Relaxed crystal structures

CaY2Se2S2 (P2/m), relaxed in r2SCAN+rVV10:
{"group": "P2/m", "cell": {"a": 6.849, "b": 4.07, "c": 6.934, "beta": 105.11}, "sites": [["Ca", "1a", 0, 0, 0], ["Y", "1f", 0, 0.5, 0.5], ["Y", "1g", 0.5, 0, 0.5], ["Se", "2n", 0.2691, 0.5, 0.2457], ["S", "2m", 0.2228, 0, 0.7148]]}

CaY2Se2S2 (Pnma), relaxed in r2SCAN+rVV10:
{"group": "Pnma", "cell": {"a": 13.255, "b": 3.977, "c": 13.224}, "sites": [["Ca", "4c", 0.1325, 0.75, 0.916], ["Y", "4c", 0.1013, 0.25, 0.5895], ["Y", "4c", 0.15, 0.25, 0.21], ["Se", "4c", 0.9722, 0.25, 0.8787], ["Se", "4c", 0.2597, 0.25, 0.0252], ["S", "4c", 0.2173, 0.25, 0.7642], ["S", "4c", 0.0356, 0.25, 0.3856]]}

CaSc2S4 (Pnma), relaxed in r2SCAN+rVV10:
{"group": "Pnma", "cell": {"a": 11.487, "b": 3.722, "c": 13.451}, "sites": [["Ca", "4c", 0.2398, 0.25, 0.1668], ["Sc", "4c", 0.0578, 0.25, 0.3881], ["Sc", "4c", 0.0855, 0.25, 0.9033], ["S", "4c", 0.092, 0.25, 0.5751], ["S", "4c", 0.2976, 0.25, 0.8308], ["S", "4c", 0.374, 0.25, 0.5329], ["S", "4c", 0.4677, 0.25, 0.285]]}
